Relaxed point defects in ZnIn2P4S12 (P2/c)

Each is one defect in a periodic cell, named by the atoms that it adds and removes. Nearby atoms may have rearranged, and its site needn't be the most stable one. Unless it was free, the lattice is the bulk crystal's, which may come from another functional.

P in place of one In atom (In7P17S48Zn4, charge -1, atomic moments summing to 0.5 μB), loosely relaxed in r2SCAN+rVV10:
76
Lattice="-12.0762 0 0.0404 -6.0381 10.4698 0.0202 -2.1038 0 -13.0877" pbc="T T T"
S -12.997 3.616 -11.672
S -7.177 0.078 -11.462
S -10.138 1.642 -11.481
S -10.104 8.755 -11.461
S -13.208 0.061 -11.439
S -7.091 3.592 -11.439
S -16.303 5.312 -11.413
S -10.148 5.35 -11.404
S -13.181 6.962 -11.382
S -16.086 8.74 -11.391
S -4.07 1.672 -11.267
S -7.158 6.981 -11.338
P -12.16 5.216 -10.966
P -9.109 0.023 -10.91
P -9.076 10.414 -10.902
P -6.141 5.254 -10.84
P -15.172 2.975 -9.782
In -9.134 3.374 -9.791
Zn -9.138 6.938 -9.782
In -12.205 8.84 -9.8
In -18.13 8.851 -9.766
Zn -15.173 6.707 -9.749
P -9.144 0.028 -8.681
P -12.132 5.242 -8.742
P -9.185 10.413 -8.683
P -6.114 5.222 -8.618
S -14.233 1.69 -8.282
S -8.127 5.344 -8.178
S -17.162 6.969 -8.161
S -11.126 6.982 -8.238
S -14.249 8.744 -8.156
S -5.051 0.002 -8.135
S -11.073 0.065 -8.126
S -8.102 1.648 -8.118
S -11.182 3.586 -8.143
S -14.048 5.268 -8.123
S -8.148 8.756 -8.137
S -5.297 3.616 -7.91
S -12.032 1.722 -4.861
S -5.995 1.721 -4.874
S -3.043 3.498 -4.865
S -6.117 5.209 -4.853
S -15.063 6.888 -4.91
S -9.028 6.897 -4.924
S -12.104 8.822 -4.922
S -6.073 8.824 -4.934
S -15.191 10.409 -4.905
S -9.148 10.42 -4.933
S -9.084 3.503 -4.84
S -12.151 5.19 -4.848
P -11.067 10.443 -4.359
P -14.132 5.228 -4.334
P -8.1 5.234 -4.35
P -17.109 10.444 -4.337
In -8.068 1.565 -3.253
In -2.03 1.571 -3.276
Zn -5.047 3.501 -3.274
In -5.041 7.125 -3.256
Zn -11.088 3.491 -3.236
In -11.088 7.122 -3.242
P -14.065 5.227 -2.127
P -8.023 5.23 -2.146
P -11.107 10.446 -2.129
P -17.147 10.453 -2.107
S -4.099 1.729 -1.658
S -7.052 3.497 -1.662
S -3.968 5.179 -1.655
S -10.135 1.731 -1.633
S -13.095 3.494 -1.639
S -10.005 5.193 -1.648
S -7.081 6.888 -1.564
S -10.072 8.832 -1.562
S -13.027 10.396 -1.566
S -6.991 10.413 -1.574
S -13.127 6.887 -1.55
S -16.118 8.835 -1.532

P in place of one S atom (In8P17S47Zn4, charge +1), relaxed in r2SCAN+rVV10:
76
Lattice="-12.0762 0 0.0404 -6.0381 10.4698 0.0202 -2.1038 0 -13.0877" pbc="T T T"
S -10.037 1.589 -11.648
S -13.219 6.892 -11.573
S -7.066 3.568 -11.497
S -10.151 5.463 -11.466
S -13.18 10.449 -11.509
S -13.225 0.09 -11.417
S -4.065 1.695 -11.439
S -7.066 6.967 -11.427
S -16.112 8.708 -11.403
S -10.063 8.764 -11.357
S -16.213 5.237 -11.29
P -15.105 10.457 -10.951
P -3.065 0.057 -10.867
P -6.145 5.225 -10.882
P -12.069 5.438 -10.866
S -12.681 3.368 -10.705
In -9.122 3.33 -9.88
Zn -15.245 7.031 -9.786
Zn -9.048 7.057 -9.79
In -18.178 8.903 -9.768
In -12.143 8.938 -9.757
In -15.361 3.325 -9.547
P -11.571 3.285 -8.817
P -9.13 0.042 -8.735
P -6.157 5.267 -8.67
P -12.188 5.406 -8.703
P -3.136 0.018 -8.636
S -11.05 0.071 -8.155
S -8.088 1.652 -8.171
S -8.159 5.308 -8.23
S -14.176 5.418 -8.203
S -14.238 8.748 -8.193
S -5.054 0.047 -8.077
S -17.246 6.982 -8.126
S -8.174 8.757 -8.146
S -14.204 1.641 -7.969
S -5.298 3.595 -7.995
S -11.13 6.979 -8.044
S -6.084 8.821 -4.958
S -12.044 1.716 -4.864
S -6 1.713 -4.875
S -9.093 3.487 -4.863
S -3.059 3.482 -4.869
S -12.166 5.173 -4.872
S -6.132 5.19 -4.872
S -15.074 6.878 -4.927
S -9.037 6.885 -4.939
S -12.131 8.816 -4.926
S -15.199 10.403 -4.93
S -9.157 10.383 -4.928
P -8.114 5.219 -4.361
P -11.077 10.429 -4.365
P -14.149 5.213 -4.349
P -17.115 10.436 -4.35
In -8.075 1.538 -3.261
In -2.039 1.54 -3.276
Zn -11.083 3.462 -3.255
Zn -5.05 3.471 -3.26
In -11.095 7.115 -3.256
In -5.058 7.119 -3.276
P -8.035 5.21 -2.157
P -14.07 5.212 -2.143
P -17.153 10.435 -2.116
P -11.11 10.427 -2.138
S -4.105 1.71 -1.658
S -7.06 3.479 -1.67
S -3.971 5.171 -1.662
S -10.14 1.716 -1.642
S -13.093 3.484 -1.647
S -10.017 5.154 -1.64
S -13.137 6.878 -1.566
S -7.097 6.874 -1.58
S -10.065 8.813 -1.578
S -13.032 10.362 -1.581
S -6.993 10.386 -1.576
S -16.113 8.821 -1.547

P in place of one S atom (In8P17S47Zn4, charge +3), loosely relaxed in r2SCAN+rVV10:
76
Lattice="-12.0762 0 0.0404 -6.0381 10.4698 0.0202 -2.1038 0 -13.0877" pbc="T T T"
S -6.875 3.61 -11.709
S -13.254 0.08 -11.46
S -7.196 0.108 -11.519
S -4.178 1.543 -11.535
S -10.114 1.735 -11.488
S -7.054 6.997 -11.48
S -16.211 8.865 -11.538
S -16.124 5.326 -11.398
S -10.087 8.676 -11.409
S -13.134 6.946 -11.315
S -13.074 3.518 -11.196
S -10.223 5.238 -11.225
P -9.121 0.07 -10.974
P -6.05 5.294 -10.999
P -9.129 10.434 -10.921
P -12.197 5.236 -10.697
Zn -15.328 7.225 -10.069
In -8.682 3.224 -10.016
In -15.312 3.227 -9.862
Zn -9.067 6.982 -9.858
In -18.217 8.928 -9.773
In -12.159 8.952 -9.829
P -6.037 5.236 -8.78
P -9.186 0.008 -8.736
P -9.204 10.397 -8.684
P -12.129 5.468 -8.509
S -8.048 5.208 -8.323
S -14.276 8.678 -8.288
S -5.146 3.559 -8.162
S -17.116 6.937 -8.227
S -8.19 8.681 -8.185
S -11.089 0.066 -8.14
S -14.212 1.567 -8.107
S -8.159 1.621 -8.097
S -11.107 10.458 -8.08
S -11.034 7.021 -7.98
S -11.908 3.531 -7.792
P -13.775 4.493 -7.519
S -15.06 6.878 -4.96
S -6.079 8.845 -4.98
S -5.979 1.745 -4.873
S -6.128 5.19 -4.868
S -9.025 6.915 -4.912
S -12.131 8.841 -4.878
S -15.18 10.411 -4.939
S -9.153 10.41 -4.926
S -12.026 1.745 -4.826
S -9.113 3.52 -4.839
S -3 3.503 -4.849
S -12.137 5.242 -4.768
P -17.1 10.449 -4.357
P -8.111 5.239 -4.341
P -14.123 5.253 -4.298
P -11.073 10.46 -4.343
In -8.077 1.574 -3.278
In -5.085 7.13 -3.294
In -2.017 1.541 -3.242
Zn -11.069 3.482 -3.158
Zn -5.098 3.483 -3.22
In -11.061 7.161 -3.18
P -5.067 0.003 -2.133
P -14.075 5.234 -2.102
P -8.037 5.23 -2.133
P -17.127 10.441 -2.129
S -4.089 1.751 -1.652
S -3.991 5.195 -1.677
S -10.123 1.712 -1.619
S -13.102 3.498 -1.61
S -7.078 3.49 -1.644
S -10.015 5.193 -1.597
S -7.096 6.891 -1.552
S -16.077 8.82 -1.59
S -13.029 10.443 -1.552
S -6.967 10.364 -1.581
S -13.145 6.899 -1.518
S -10.066 8.867 -1.515

P in place of one S atom (In8P17S47Zn4, charge +5), loosely relaxed in r2SCAN+rVV10:
76
Lattice="-12.0762 0 0.0404 -6.0381 10.4698 0.0202 -2.1038 0 -13.0877" pbc="T T T"
S -13.394 6.888 -11.558
S -4.195 1.605 -11.507
S -13.238 3.509 -11.474
S -7.237 3.535 -11.496
S -16.402 5.162 -11.481
S -10.366 5.386 -11.508
S -9.998 8.71 -11.512
S -10.31 1.613 -11.434
S -7.25 6.932 -11.443
S -13.244 0.115 -11.326
S -7.322 0.198 -11.262
S -16.174 8.723 -11.228
P -12.339 5.208 -10.986
P -3.118 0.034 -10.931
P -6.289 5.202 -10.934
P -9.253 0.032 -10.801
In -12.16 8.681 -10.269
In -9.298 3.577 -9.952
Zn -15.376 6.687 -9.979
In -15.287 3.318 -9.766
Zn -9.192 6.988 -9.768
In -18.366 8.768 -9.77
P -12.295 5.297 -8.78
P -3.146 0.03 -8.675
P -9.635 0.498 -8.659
P -6.189 5.235 -8.726
S -5.281 0.106 -8.482
S -11.391 7.103 -8.354
S -14.26 5.343 -8.222
S -8.172 5.323 -8.182
S -17.234 6.963 -8.235
S -5.271 3.582 -8.12
S -11.272 3.71 -8.143
S -8.363 8.736 -8.074
S -14.29 1.663 -7.999
S -8.49 1.887 -7.935
S -17.268 10.292 -7.796
P -12.592 10.161 -6.667
S -5.949 1.335 -5.462
S -11.609 8.722 -5.43
S -8.813 10.436 -4.977
S -15.001 6.895 -4.885
S -5.996 8.815 -4.924
S -11.949 1.729 -4.816
S -8.98 3.452 -4.804
S -12.104 5.18 -4.801
S -6.039 5.161 -4.829
S -8.993 6.841 -4.799
S -15.12 10.417 -4.796
S -3.025 3.479 -4.741
P -10.701 10.364 -4.526
P -14.094 5.238 -4.276
P -8.011 5.179 -4.283
P -17.059 10.435 -4.266
In -1.894 1.628 -3.156
Zn -11.05 3.402 -3.239
In -4.983 7.149 -3.237
In -8.155 1.62 -3.106
Zn -4.883 3.756 -3.074
In -10.938 6.787 -2.976
P -11.049 10.388 -2.313
P -13.994 5.236 -2.067
P -7.91 5.156 -2.078
P -17.12 10.411 -2.028
S -12.977 10.204 -1.877
S -4.121 1.678 -1.771
S -6.898 3.41 -1.658
S -9.945 8.827 -1.727
S -10.155 1.712 -1.524
S -13.012 3.525 -1.544
S -9.876 4.981 -1.5
S -3.881 5.263 -1.527
S -7.004 6.824 -1.498
S -13.06 6.927 -1.54
S -16.081 8.804 -1.459
S -6.972 10.362 -1.532

P in place of one S atom (In8P17S47Zn4, charge +2, atomic moments summing to 0.6 μB), loosely relaxed in r2SCAN+rVV10:
76
Lattice="-12.0762 0 0.0404 -6.0381 10.4698 0.0202 -2.1038 0 -13.0877" pbc="T T T"
S -6.882 3.605 -11.714
S -13.245 0.072 -11.451
S -7.2 0.112 -11.521
S -4.149 1.582 -11.496
S -10.124 1.727 -11.484
S -7.048 6.988 -11.477
S -16.212 8.86 -11.546
S -16.125 5.309 -11.382
S -13.129 6.966 -11.351
S -10.091 8.71 -11.433
S -13.084 3.541 -11.257
S -10.208 5.254 -11.256
P -9.124 0.064 -10.976
P -6.051 5.281 -10.988
P -9.121 10.453 -10.91
P -12.191 5.244 -10.756
Zn -15.331 7.212 -10.084
In -8.688 3.221 -10.019
Zn -9.099 7.001 -9.868
In -15.253 3.236 -9.774
In -18.221 8.904 -9.77
In -12.153 8.953 -9.834
P -6.05 5.211 -8.77
P -9.198 10.391 -8.675
P -15.234 10.465 -8.719
P -12.146 5.478 -8.57
S -8.067 5.203 -8.331
S -14.284 8.663 -8.301
S -5.2 3.518 -8.158
S -17.12 6.908 -8.211
S -8.2 8.655 -8.191
S -11.097 0.046 -8.137
S -14.198 1.528 -8.057
S -8.172 1.607 -8.094
S -11.106 10.461 -8.079
S -11.057 7.041 -8.035
S -11.95 3.598 -7.764
P -13.848 4.597 -7.619
S -6.076 8.842 -4.976
S -5.978 1.741 -4.862
S -6.115 5.189 -4.851
S -15.033 6.893 -4.935
S -9.015 6.91 -4.91
S -12.121 8.837 -4.889
S -15.185 10.414 -4.933
S -9.146 10.409 -4.913
S -12.026 1.743 -4.822
S -9.099 3.514 -4.823
S -3.002 3.511 -4.843
S -12.118 5.238 -4.751
P -8.103 5.238 -4.336
P -14.11 5.252 -4.289
P -17.1 10.448 -4.35
P -11.065 10.454 -4.343
In -8.072 1.559 -3.266
In -5.07 7.141 -3.289
In -2.017 1.545 -3.245
Zn -11.071 3.485 -3.16
Zn -5.069 3.474 -3.218
In -11.068 7.165 -3.187
P -14.064 5.239 -2.092
P -8.024 5.231 -2.129
P -17.139 10.44 -2.118
P -11.106 10.461 -2.112
S -7.068 3.486 -1.651
S -3.981 5.201 -1.668
S -10.126 1.715 -1.621
S -4.087 1.74 -1.647
S -13.105 3.498 -1.602
S -10.002 5.194 -1.601
S -7.079 6.889 -1.551
S -16.088 8.825 -1.574
S -13.029 10.407 -1.559
S -6.978 10.371 -1.576
S -13.133 6.901 -1.502
S -10.058 8.86 -1.52

P in place of one S atom (In8P17S47Zn4, charge +4, atomic moments summing to 0.6 μB), loosely relaxed in r2SCAN+rVV10:
76
Lattice="-12.0762 0 0.0404 -6.0381 10.4698 0.0202 -2.1038 0 -13.0877" pbc="T T T"
S -13.36 6.847 -11.589
S -4.218 1.605 -11.508
S -7.266 3.552 -11.466
S -16.426 5.174 -11.453
S -10.029 8.708 -11.512
S -7.335 0.112 -11.385
S -10.263 1.571 -11.418
S -13.244 3.479 -11.44
S -10.345 5.281 -11.426
S -7.245 6.967 -11.394
S -13.272 0.112 -11.326
S -16.207 8.697 -11.226
P -12.334 5.178 -10.957
P -3.143 0.03 -10.935
P -6.32 5.211 -10.905
P -15.275 10.467 -10.721
In -12.2 8.679 -10.275
Zn -15.405 6.749 -9.993
In -15.321 3.342 -9.771
In -9.314 3.401 -9.809
Zn -9.201 6.945 -9.806
In -18.337 8.842 -9.684
P -12.329 5.309 -8.755
P -3.189 0.031 -8.679
P -6.22 5.259 -8.698
P -9.336 0.089 -8.499
S -5.329 0.161 -8.521
S -11.415 7.117 -8.35
S -8.206 5.323 -8.167
S -14.307 5.401 -8.24
S -17.276 6.98 -8.178
S -5.28 3.611 -8.105
S -11.354 3.719 -8.061
S -8.424 8.743 -8.07
S -11.275 0.086 -7.993
S -2.272 1.673 -8.038
S -8.371 1.787 -7.975
P -12.62 10.269 -6.701
S -5.905 1.401 -5.456
S -11.612 8.768 -5.46
S -8.803 10.432 -4.976
S -14.989 6.902 -4.882
S -5.982 8.815 -4.947
S -11.932 1.733 -4.828
S -8.974 3.459 -4.823
S -3.011 3.492 -4.759
S -12.092 5.186 -4.804
S -6.031 5.168 -4.828
S -8.983 6.846 -4.813
S -15.108 10.401 -4.81
P -10.705 10.382 -4.553
P -14.081 5.245 -4.279
P -8.006 5.183 -4.291
P -17.049 10.433 -4.289
In -1.888 1.625 -3.18
Zn -11.033 3.398 -3.232
In -4.98 7.162 -3.241
In -8.135 1.624 -3.143
Zn -4.871 3.76 -3.081
In -10.932 6.804 -3
P -11.044 10.398 -2.339
P -13.983 5.239 -2.071
P -7.907 5.156 -2.085
P -17.106 10.419 -2.049
S -12.969 10.219 -1.892
S -4.11 1.685 -1.788
S -6.894 3.411 -1.668
S -9.946 8.836 -1.742
S -13.01 3.523 -1.551
S -10.13 1.714 -1.543
S -9.873 4.995 -1.508
S -3.871 5.27 -1.532
S -6.998 6.82 -1.498
S -13.047 6.927 -1.539
S -16.072 8.813 -1.468
S -6.955 10.377 -1.544

S in place of one Zn atom (In8P16S49Zn3, charge -2), loosely relaxed in r2SCAN+rVV10:
76
Lattice="-12.0762 0 0.0404 -6.0381 10.4698 0.0202 -2.1038 0 -13.0877" pbc="T T T"
S -4.754 4.759 -12.151
S -7.444 3.552 -11.523
S -13.13 0.07 -11.396
S -7.127 0.131 -11.384
S -10.153 1.647 -11.367
S -3.927 1.776 -11.422
S -7.177 7.049 -11.447
S -12.857 7.062 -11.362
S -16.011 8.799 -11.418
S -12.773 3.565 -11.288
S -10.071 8.884 -11.317
S -10.055 5.355 -11.226
P -6.428 5.193 -11.057
S -15.402 5.619 -11.006
P -9.07 0.038 -10.858
P -2.975 0.112 -10.861
P -12.024 5.34 -10.753
In -17.982 8.838 -9.771
In -9.206 3.341 -9.651
In -14.906 3.534 -9.662
Zn -9.104 7.101 -9.743
In -12.178 8.914 -9.654
P -6.031 5.251 -8.831
P -9.069 0.024 -8.613
P -3.01 0.084 -8.645
P -12.026 5.325 -8.524
S -5.144 3.55 -8.306
S -7.991 5.282 -8.221
S -17.167 6.924 -8.209
S -8.07 8.805 -8.163
S -11.008 0.063 -8.079
S -4.932 0.101 -8.066
S -8.064 1.681 -8.056
S -11.003 7.049 -8.068
S -14.052 1.699 -8.003
S -14.178 8.794 -8.044
S -11.095 3.641 -7.941
S -13.922 5.348 -7.915
S -15.098 6.891 -4.965
S -6.106 8.851 -4.977
S -6.035 1.716 -4.874
S -3.043 3.488 -4.917
S -6.18 5.199 -4.92
S -9.083 6.89 -4.929
S -12.153 8.83 -4.889
S -15.223 10.421 -4.881
S -9.187 10.401 -4.893
S -12.068 1.736 -4.84
S -9.118 3.49 -4.843
S -12.164 5.217 -4.811
P -14.168 5.234 -4.377
P -8.148 5.23 -4.366
P -11.106 10.443 -4.331
P -17.144 10.458 -4.331
Zn -5.082 3.48 -3.363
In -2.071 1.567 -3.264
In -5.103 7.14 -3.332
In -8.112 1.572 -3.229
Zn -11.1 3.494 -3.239
In -11.134 7.132 -3.201
P -14.143 5.235 -2.174
P -8.071 5.232 -2.161
P -17.197 10.445 -2.101
P -11.151 10.464 -2.1
S -4.09 5.176 -1.821
S -4.139 1.745 -1.651
S -13.152 3.515 -1.666
S -7.103 3.503 -1.675
S -10.192 1.727 -1.616
S -10.047 5.184 -1.621
S -7.136 6.895 -1.592
S -16.167 8.821 -1.555
S -7.037 10.402 -1.568
S -13.228 6.888 -1.545
S -10.138 8.839 -1.513
S -13.067 10.426 -1.528

S in place of one Zn atom (In8P16S49Zn3, charge +1, atomic moments summing to 0.7 μB), loosely relaxed in r2SCAN+rVV10:
76
Lattice="-12.0762 0 0.0404 -6.0381 10.4698 0.0202 -2.1038 0 -13.0877" pbc="T T T"
S -12.838 7.009 -11.657
S -7.158 0.013 -11.535
S -10.114 1.581 -11.549
S -4.057 1.692 -11.472
S -13.154 3.612 -11.543
S -6.998 3.64 -11.485
S -10.123 5.185 -11.424
S -16.251 5.408 -11.405
S -10.022 8.793 -11.43
S -13.169 0.129 -11.307
S -7.134 7.053 -11.34
S -16.193 8.708 -11.341
P -12.131 5.232 -10.984
P -9.032 0.051 -10.913
P -3.043 0.063 -10.881
P -6.173 5.33 -10.845
S -15.368 7.183 -10.078
In -9.131 3.338 -9.789
Zn -9.169 6.949 -9.809
In -12.098 8.839 -9.829
In -15.076 3.349 -9.716
In -18.338 8.909 -9.549
P -12.134 5.232 -8.763
P -9.151 0.023 -8.692
P -3.195 0.045 -8.652
P -6.12 5.263 -8.625
S -14.295 8.674 -8.288
S -5.138 0.092 -8.182
S -11.229 3.557 -8.17
S -8.125 5.216 -8.189
S -14.089 5.282 -8.213
S -11.135 6.951 -8.241
S -11.053 0.115 -8.1
S -8.083 1.613 -8.129
S -5.132 3.619 -8.113
S -8.331 8.749 -8.085
S -14.218 1.634 -7.982
S -5.34 7.014 -7.955
S -12.024 1.708 -4.851
S -5.99 1.71 -4.881
S -3.04 3.483 -4.858
S -12.151 5.178 -4.856
S -6.108 5.175 -4.864
S -15.06 6.878 -4.919
S -9.017 6.872 -4.94
S -12.11 8.809 -4.937
S -6.077 8.815 -4.93
S -15.182 10.383 -4.905
S -9.148 10.385 -4.921
S -9.078 3.479 -4.849
P -8.092 5.208 -4.357
P -11.07 10.428 -4.367
P -14.131 5.216 -4.336
P -17.099 10.431 -4.33
In -8.061 1.546 -3.259
In -2.026 1.544 -3.271
Zn -5.033 3.462 -3.261
In -11.078 7.109 -3.256
In -5.037 7.108 -3.258
Zn -11.076 3.466 -3.247
P -8.016 5.207 -2.153
P -14.056 5.214 -2.131
P -17.137 10.436 -2.097
P -11.105 10.429 -2.138
S -4.098 1.71 -1.654
S -7.04 3.475 -1.666
S -10.124 1.717 -1.632
S -13.088 3.482 -1.639
S -9.998 5.161 -1.648
S -3.958 5.172 -1.646
S -7.08 6.868 -1.564
S -10.055 8.819 -1.575
S -13.026 10.365 -1.57
S -6.979 10.39 -1.566
S -13.114 6.875 -1.548
S -16.104 8.818 -1.522

S in place of one Zn atom (In8P16S49Zn3, charge -1, atomic moments summing to 0.7 μB), relaxed in r2SCAN+rVV10:
76
Lattice="-12.0762 0 0.0404 -6.0381 10.4698 0.0202 -2.1038 0 -13.0877" pbc="T T T"
S -16.589 5.21 -11.967
S -7.236 3.652 -11.599
S -7.177 0.04 -11.478
S -10.099 1.692 -11.472
S -16.162 8.841 -11.495
S -13.232 0.111 -11.39
S -13.003 6.934 -11.433
S -7.266 7.107 -11.418
S -4.039 1.801 -11.342
S -12.906 3.491 -11.342
S -10.134 5.329 -11.335
S -10.133 8.874 -11.332
P -6.358 5.338 -11.034
P -9.114 0.023 -10.932
P -3.07 0.121 -10.839
P -12.084 5.228 -10.8
S -15.375 5.795 -10.455
In -9.114 3.327 -9.76
In -18.061 8.907 -9.756
Zn -9.145 7.056 -9.73
In -12.238 8.907 -9.69
In -14.876 3.393 -9.589
P -6.055 5.315 -8.791
P -9.094 0.012 -8.686
P -3.091 0.036 -8.618
P -12.018 5.253 -8.567
S -5.147 3.617 -8.282
S -8.036 5.24 -8.258
S -8.025 1.638 -8.161
S -11.051 7.022 -8.154
S -8.129 8.776 -8.162
S -11.022 0.118 -8.122
S -5.012 0.068 -8.056
S -17.303 7.014 -8.09
S -14.255 8.744 -8.134
S -11.04 3.596 -8.025
S -14.107 1.624 -7.928
S -13.884 5.245 -7.865
S -6.09 8.844 -4.962
S -6.011 1.719 -4.875
S -3.048 3.49 -4.879
S -6.134 5.189 -4.885
S -15.079 6.885 -4.943
S -9.039 6.884 -4.945
S -12.133 8.827 -4.912
S -15.209 10.422 -4.904
S -9.165 10.392 -4.895
S -12.051 1.735 -4.838
S -9.091 3.491 -4.844
S -12.146 5.196 -4.827
P -14.145 5.226 -4.366
P -8.113 5.223 -4.36
P -11.088 10.441 -4.347
P -17.125 10.456 -4.333
In -2.05 1.558 -3.26
Zn -5.067 3.47 -3.294
In -5.079 7.136 -3.301
In -8.088 1.562 -3.244
Zn -11.089 3.486 -3.236
In -11.091 7.129 -3.244
P -14.083 5.232 -2.169
P -8.043 5.226 -2.155
P -17.17 10.447 -2.101
P -11.13 10.45 -2.118
S -7.072 3.495 -1.667
S -4.002 5.182 -1.727
S -10.157 1.725 -1.622
S -4.119 1.732 -1.647
S -13.114 3.507 -1.649
S -10.019 5.181 -1.63
S -13.153 6.894 -1.573
S -7.106 6.887 -1.578
S -13.048 10.404 -1.553
S -7.009 10.407 -1.559
S -16.14 8.823 -1.549
S -10.1 8.83 -1.546

S in place of one In atom (In7P16S49Zn4, charge +1), loosely relaxed in r2SCAN+rVV10:
76
Lattice="-12.0762 0 0.0404 -6.0381 10.4698 0.0202 -2.1038 0 -13.0877" pbc="T T T"
S -9.918 1.626 -11.565
S -4.089 1.698 -11.551
S -13.26 0.008 -11.483
S -13.121 3.575 -11.477
S -7.113 3.621 -11.484
S -16.267 5.329 -11.417
S -10.214 5.278 -11.409
S -13.158 6.984 -11.386
S -7.155 7.011 -11.378
S -16.072 8.747 -11.36
S -10.259 8.815 -11.342
S -7.041 0.004 -11.247
P -3.104 0.071 -10.973
P -12.199 5.253 -10.895
P -6.16 5.275 -10.909
P -15.118 10.458 -10.802
In -15.169 3.41 -9.814
In -9.122 3.403 -9.764
Zn -9.204 6.95 -9.787
Zn -15.089 6.964 -9.779
S -12.14 9.021 -9.784
In -18.184 8.872 -9.747
P -12.111 5.246 -8.694
P -6.066 5.266 -8.704
P -9.176 10.467 -8.75
P -9.114 0.074 -8.62
S -11.214 10.446 -8.328
S -14.095 5.265 -8.166
S -8.039 5.308 -8.158
S -17.146 6.997 -8.18
S -11.139 6.97 -8.19
S -14.057 8.818 -8.204
S -8.237 8.752 -8.191
S -11.031 0.011 -8.063
S -2.289 1.642 -8.05
S -8.115 1.704 -8.06
S -11.193 3.566 -8.125
S -5.124 3.608 -8.137
S -12.032 1.709 -4.853
S -6 1.71 -4.873
S -3.053 3.486 -4.861
S -12.159 5.182 -4.856
S -6.123 5.183 -4.865
S -15.071 6.878 -4.922
S -9.033 6.88 -4.931
S -12.123 8.812 -4.923
S -6.084 8.812 -4.938
S -15.187 10.383 -4.892
S -9.166 10.386 -4.937
S -9.089 3.485 -4.829
P -11.08 10.428 -4.356
P -14.14 5.218 -4.337
P -8.104 5.218 -4.346
P -17.111 10.428 -4.335
In -2.035 1.548 -3.28
Zn -5.049 3.479 -3.258
In -5.049 7.112 -3.262
In -8.072 1.548 -3.24
Zn -11.089 3.479 -3.236
In -11.09 7.11 -3.243
P -14.066 5.215 -2.133
P -8.031 5.217 -2.141
P -17.149 10.431 -2.105
P -11.106 10.429 -2.128
S -4.102 1.713 -1.653
S -7.056 3.482 -1.659
S -3.97 5.171 -1.655
S -10.144 1.714 -1.627
S -13.096 3.481 -1.646
S -10.01 5.173 -1.626
S -7.088 6.876 -1.557
S -10.068 8.816 -1.556
S -6.999 10.372 -1.59
S -13.127 6.875 -1.545
S -16.108 8.818 -1.536
S -13.022 10.372 -1.548

S in place of one In atom (In7P16S49Zn4, charge -1), relaxed in r2SCAN+rVV10:
76
Lattice="-12.0762 0 0.0404 -6.0381 10.4698 0.0202 -2.1038 0 -13.0877" pbc="T T T"
S -4.221 1.417 -11.97
S -13.255 0.138 -11.506
S -7.205 0.125 -11.498
S -10.188 1.639 -11.493
S -13.156 3.586 -11.367
S -7.078 3.612 -11.433
S -16.282 5.341 -11.422
S -10.211 5.274 -11.394
S -16.099 8.734 -11.393
S -10.041 8.656 -11.377
S -13.18 6.946 -11.328
S -7.179 6.988 -11.294
P -3.153 0.064 -11.119
P -9.129 0.03 -10.935
P -6.11 5.269 -10.88
P -12.208 5.183 -10.833
In -12.169 8.892 -9.86
In -18.182 8.983 -9.868
In -9.188 3.374 -9.829
Zn -9.157 6.947 -9.838
Zn -15.096 6.71 -9.727
S -3.575 3.144 -9.279
P -3.196 0.102 -8.845
P -9.144 0.047 -8.707
P -6.047 5.299 -8.669
P -12.037 5.341 -8.622
S -5.081 0.076 -8.193
S -14.43 1.947 -8.15
S -10.948 7.061 -8.246
S -14.207 8.796 -8.176
S -8.102 9.014 -8.16
S -11.069 0.029 -8.126
S -8.151 1.698 -8.142
S -5.32 3.458 -8.06
S -7.98 5.28 -8.094
S -17.072 6.961 -8.146
S -11.086 3.677 -8.027
S -13.891 5.541 -7.918
S -6.034 8.792 -4.966
S -9.142 10.416 -4.952
S -12.022 1.699 -4.88
S -5.99 1.701 -4.881
S -3.022 3.496 -4.859
S -6.099 5.173 -4.852
S -15.038 6.889 -4.881
S -8.999 6.886 -4.913
S -12.087 8.795 -4.925
S -15.163 10.416 -4.948
S -9.069 3.492 -4.832
S -12.125 5.178 -4.817
P -17.08 10.424 -4.375
P -11.058 10.424 -4.372
P -14.112 5.221 -4.315
P -8.083 5.217 -4.337
In -8.065 1.546 -3.258
In -2.007 1.542 -3.275
Zn -5.036 3.468 -3.259
In -5.024 7.109 -3.253
Zn -11.081 3.474 -3.23
In -11.065 7.108 -3.22
P -14.045 5.204 -2.11
P -8.009 5.206 -2.132
P -17.127 10.418 -2.15
P -11.1 10.435 -2.141
S -10.137 1.709 -1.657
S -4.099 1.725 -1.688
S -7.043 3.469 -1.654
S -6.968 10.321 -1.656
S -13.078 3.468 -1.629
S -9.985 5.171 -1.612
S -3.951 5.162 -1.644
S -7.059 6.861 -1.553
S -16.078 8.821 -1.553
S -10.057 8.831 -1.552
S -13.02 10.376 -1.581
S -13.101 6.859 -1.521
